Relaxed structures: Pm-3m CoGa(110) on P42/mnm RuO2(110)

7 cells of CoGa(110) on 4 of RuO2(110), with [1-12] along [1-11]; the film is strained by +3.5% and −4.6% in the plane and +1.0% along its normal. The learned potential PET-MAD placed the film on the substrate, for up to three pairs of terminations. DFT then relaxed up to 6 Å on each side of the interface, with the rest of the substrate held and the rest of the film rigid, and the same atoms of each slab alone.

The interface (42 Co, 42 Ga, 64 O and 32 Ru atoms), relaxed in r2SCAN+rVV10:
180
Lattice="3.1103 6.3195 0 -9.3307 6.3195 0 0 0 38.4" pbc="T T F"
O -0.004 0.005 7.415
O -6.225 6.324 7.415
O -3.115 6.324 7.415
O -0.004 6.324 7.415
O -1.554 1.961 8.539
O -4.663 4.363 8.538
O -1.553 4.363 8.538
O 1.558 4.363 8.538
Ru -7.778 6.32 8.507
Ru -4.668 6.321 8.507
Ru -1.557 6.321 8.507
Ru 1.553 6.321 8.507
O -7.775 8.28 8.539
O -4.664 8.28 8.539
O -1.554 8.28 8.539
O -4.663 10.682 8.538
Ru -3.108 3.162 8.684
Ru 0.002 3.162 8.684
Ru -6.218 9.482 8.684
Ru -3.108 9.482 8.684
O 0.002 0.001 9.797
O -6.219 6.321 9.797
O -3.109 6.321 9.797
O 0.002 6.321 9.797
O -3.111 3.159 10.553
O -0.001 3.159 10.553
O -6.222 9.479 10.553
O -3.111 9.479 10.553
Ru 0.001 0.002 11.737
Ru -6.219 6.322 11.737
Ru -3.109 6.322 11.737
Ru 0.001 6.322 11.737
O -1.554 1.221 11.752
Ru -4.666 3.16 11.767
Ru -1.555 3.16 11.767
Ru 1.555 3.16 11.767
O -4.664 5.1 11.753
O -1.553 5.1 11.753
O 1.557 5.1 11.753
O -7.774 7.54 11.752
O -4.664 7.54 11.752
O -1.554 7.54 11.752
Ru -4.666 9.48 11.767
O -4.664 11.42 11.753
O -3.11 3.16 12.986
O 0 3.16 12.986
O -6.22 9.479 12.986
O -3.11 9.479 12.986
O 0 0 13.687
O -6.221 6.319 13.687
O -3.11 6.319 13.687
O 0 6.32 13.687
O -1.549 1.919 14.908
Ru -3.11 3.151 14.895
Ru -0.001 3.153 14.885
O -4.668 4.386 14.915
O -1.56 4.389 14.915
O 1.55 4.39 14.914
Ru -7.774 6.317 14.949
Ru -4.668 6.312 14.947
Ru -1.552 6.318 14.946
O -7.77 8.239 14.903
O -4.663 8.239 14.913
O -1.551 8.241 14.909
Ru -6.223 9.473 14.893
Ru -3.111 9.474 14.898
O -4.675 10.708 14.921
Ru 1.554 6.312 14.955
O 0.004 0.007 16.171
O -6.216 6.311 16.184
O -3.122 6.316 16.155
O 0.021 6.348 16.192
O -3.11 3.109 16.811
O -0.005 3.125 16.789
O -6.237 9.451 16.814
O -3.121 9.464 16.814
Ru -1.542 3.182 17.961
Ru 1.54 3.158 17.971
O -1.559 5.069 17.98
Ru -4.694 9.461 18
Ru -1.576 9.476 17.984
O -4.652 5.071 18.138
O 1.545 5.074 18.07
Ru -3.074 6.302 18.145
O -7.803 7.556 18.096
O -1.579 7.572 18.076
O -4.671 11.373 18.051
Ru -6.229 12.602 18.138
Ru -6.239 6.315 18.181
Ru -0.043 6.315 18.239
O -4.668 7.532 18.172
O -1.504 1.234 18.533
O -6.287 9.43 19.33
O -3.125 9.462 19.263
O -3.016 3.209 19.379
O -0.058 3.385 19.369
Co 1.967 7.065 20.447
Ga -8.114 6.225 20.524
Ga -3.682 4.599 20.636
Ga 0.343 5.213 20.569
Ga -4.095 7.175 20.57
Ga -0.227 7.974 20.628
Ga 0.732 2.431 20.821
Co -1.506 3.461 20.843
Co -1.873 6.244 20.784
Co -6.313 8.126 20.783
Ga -4.445 9.979 20.848
Co -6.686 10.653 20.819
Co -5.879 5.488 20.898
Co -2.314 9.063 20.909
Ga -1.236 2.097 22.72
Co -3.43 3.08 22.725
Co 0.527 3.966 22.718
Ga -1.668 4.888 22.748
Ga 2.335 5.798 22.674
Co 0.117 6.664 22.743
Ga -5.636 4.045 22.828
Co -3.868 5.819 22.801
Ga -6.088 6.745 22.812
Co -8.319 7.558 22.833
Ga -2.106 7.596 22.762
Co -4.323 8.501 22.782
Ga -6.549 9.404 22.813
Co -4.777 11.252 22.844
Co -0.991 0.815 24.768
Ga 0.785 2.638 24.779
Co -1.431 3.526 24.772
Ga -3.641 4.436 24.779
Ga 0.345 5.335 24.765
Co -5.863 5.356 24.822
Ga -8.096 6.247 24.82
Co -1.867 6.245 24.785
Ga -4.088 7.157 24.795
Ga -0.093 8.047 24.764
Co -6.313 8.065 24.829
Co -2.305 8.954 24.797
Ga -4.538 9.857 24.789
Co -6.775 10.77 24.791
Ga -1.204 2.185 26.823
Co -3.426 3.087 26.799
Ga -5.647 3.991 26.823
Co 0.573 3.99 26.799
Ga -1.649 4.894 26.823
Co -3.87 5.796 26.799
Ga 2.35 5.797 26.823
Ga -6.092 6.699 26.823
Co 0.128 6.699 26.799
Co -8.314 7.601 26.799
Ga -2.093 7.602 26.823
Co -4.315 8.504 26.799
Ga -6.536 9.408 26.823
Co -4.759 11.212 26.799
Co -0.986 0.829 28.802
Ga 0.792 2.636 28.823
Co -1.43 3.537 28.802
Ga -3.651 4.442 28.823
Co -5.873 5.343 28.802
Ga 0.348 5.345 28.823
Ga -8.094 6.247 28.823
Co -1.875 6.246 28.802
Ga -4.095 7.15 28.823
Co -6.318 8.051 28.802
Ga -0.097 8.053 28.823
Co -2.319 8.954 28.802
Ga -4.54 9.858 28.823
Co -6.762 10.76 28.802
Co -3.429 3.087 30.73
Co 0.57 3.99 30.73
Co -3.873 5.795 30.73
Co 0.126 6.698 30.73
Co -8.316 7.601 30.73
Co -4.317 8.504 30.73
Co -4.762 11.212 30.73
Ga -1.206 2.182 31.019
Ga -5.649 3.988 31.019
Ga -1.651 4.891 31.019
Ga 2.348 5.793 31.019
Ga -6.094 6.696 31.019
Ga -2.095 7.599 31.019
Ga -6.538 9.405 31.019

The strained slab of Pm-3m CoGa(110) alone (42 Co and 42 Ga atoms), relaxed in r2SCAN+rVV10:
84
Lattice="3.1103 6.3195 0 -9.3307 6.3195 0 0 0 24" pbc="T T F"
Ga 0.805 2.631 6.748
Ga -3.638 4.437 6.748
Ga 0.361 5.34 6.748
Ga -8.082 6.243 6.748
Ga -4.083 7.145 6.748
Ga -0.084 8.048 6.748
Ga -4.527 9.854 6.748
Co -0.973 0.826 7.063
Co -1.417 3.534 7.063
Co -5.86 5.34 7.063
Co -1.861 6.243 7.063
Co -6.304 8.048 7.063
Co -2.306 8.95 7.063
Co -6.749 10.757 7.063
Ga -1.192 2.18 8.971
Co -3.414 3.083 8.985
Ga -5.635 3.986 8.971
Co 0.585 3.985 8.985
Ga -1.637 4.889 8.971
Co -3.859 5.791 8.985
Ga 2.362 5.792 8.971
Ga -6.08 6.694 8.971
Co 0.14 6.694 8.985
Co -8.302 7.597 8.985
Ga -2.081 7.597 8.971
Co -4.303 8.499 8.985
Ga -6.524 9.403 8.971
Co -4.747 11.208 8.985
Co -0.968 0.826 11
Ga 0.809 2.632 10.974
Co -1.413 3.535 11
Ga -3.634 4.437 10.974
Co -5.856 5.34 11
Ga 0.365 5.34 10.975
Ga -8.077 6.243 10.974
Co -1.857 6.243 11
Ga -4.079 7.146 10.975
Co -6.3 8.049 11
Ga -0.08 8.049 10.975
Co -2.301 8.951 11
Ga -4.523 9.854 10.975
Co -6.745 10.757 11
Ga -1.188 2.181 13.018
Co -3.41 3.083 12.993
Ga -5.631 3.987 13.018
Co 0.589 3.986 12.993
Ga -1.633 4.89 13.018
Co -3.855 5.792 12.993
Ga 2.366 5.792 13.018
Ga -6.076 6.695 13.018
Co 0.144 6.694 12.993
Co -8.298 7.597 12.993
Ga -2.077 7.598 13.018
Co -4.299 8.5 12.993
Ga -6.52 9.403 13.018
Co -4.743 11.208 12.993
Co -0.97 0.825 14.997
Ga 0.808 2.632 15.018
Co -1.414 3.533 14.997
Ga -3.635 4.438 15.018
Co -5.857 5.339 14.997
Ga 0.364 5.34 15.018
Ga -8.078 6.243 15.018
Co -1.859 6.242 14.997
Ga -4.08 7.146 15.018
Co -6.302 8.047 14.997
Ga -0.081 8.049 15.018
Co -2.303 8.95 14.997
Ga -4.524 9.854 15.018
Co -6.746 10.755 14.997
Co -3.413 3.083 16.925
Co 0.586 3.986 16.925
Co -3.857 5.791 16.925
Co 0.142 6.694 16.925
Co -8.3 7.597 16.925
Co -4.301 8.499 16.925
Co -4.746 11.208 16.925
Ga -1.19 2.178 17.214
Ga -5.633 3.984 17.214
Ga -1.635 4.886 17.214
Ga 2.364 5.789 17.214
Ga -6.078 6.692 17.214
Ga -2.079 7.595 17.214
Ga -6.522 9.4 17.214
